Relaxed structures from a DFT study of gaseous Se(iPr); name: isopropylselenium

They can include metastable forms and fragments. An ion may have rearranged or come apart. Learned potentials proposed many of the starting structures.

The neutral form of Se(iPr) (3 C, 7 H and 1 Se atoms, doublet), relaxed in ωB97X-D3(BJ):
11
pbc="F F F"
Se 0.885 -1.862 1.007
C 0.078 0.893 0.944
C -0.241 -0.443 0.287
C -0.019 -0.406 -1.225
H -0.579 1.672 0.542
H 1.115 1.178 0.747
H -0.065 0.854 2.025
H -1.275 -0.726 0.491
H -0.66 0.362 -1.668
H 1.02 -0.159 -1.457
H -0.261 -1.363 -1.693

The cation of Se(iPr) (3 C, 7 H and 1 Se atoms, charge +1, triplet), relaxed in ωB97X-D3(BJ):
11
pbc="F F F"
Se 0.896 -1.804 1.02
C 0.096 0.894 0.965
C -0.225 -0.434 0.27
C -0.025 -0.419 -1.251
H -0.592 1.642 0.564
H 1.115 1.222 0.748
H -0.049 0.848 2.045
H -1.237 -0.774 0.526
H -0.714 0.325 -1.658
H 0.991 -0.119 -1.516
H -0.255 -1.38 -1.714

The anion of Se(iPr) (3 C, 7 H and 1 Se atoms, charge -1, singlet), relaxed in ωB97X-D3(BJ):
11
pbc="F F F"
Se -2.29 0.512 0.083
C 0.279 0.248 -1.23
C -0.324 0.468 0.154
C 0.175 -0.6 1.123
H 1.381 0.238 -1.197
H -0.045 1.03 -1.92
H -0.064 -0.71 -1.635
H 0.009 1.445 0.521
H -0.171 -1.586 0.797
H 1.276 -0.617 1.178
H -0.225 -0.428 2.125
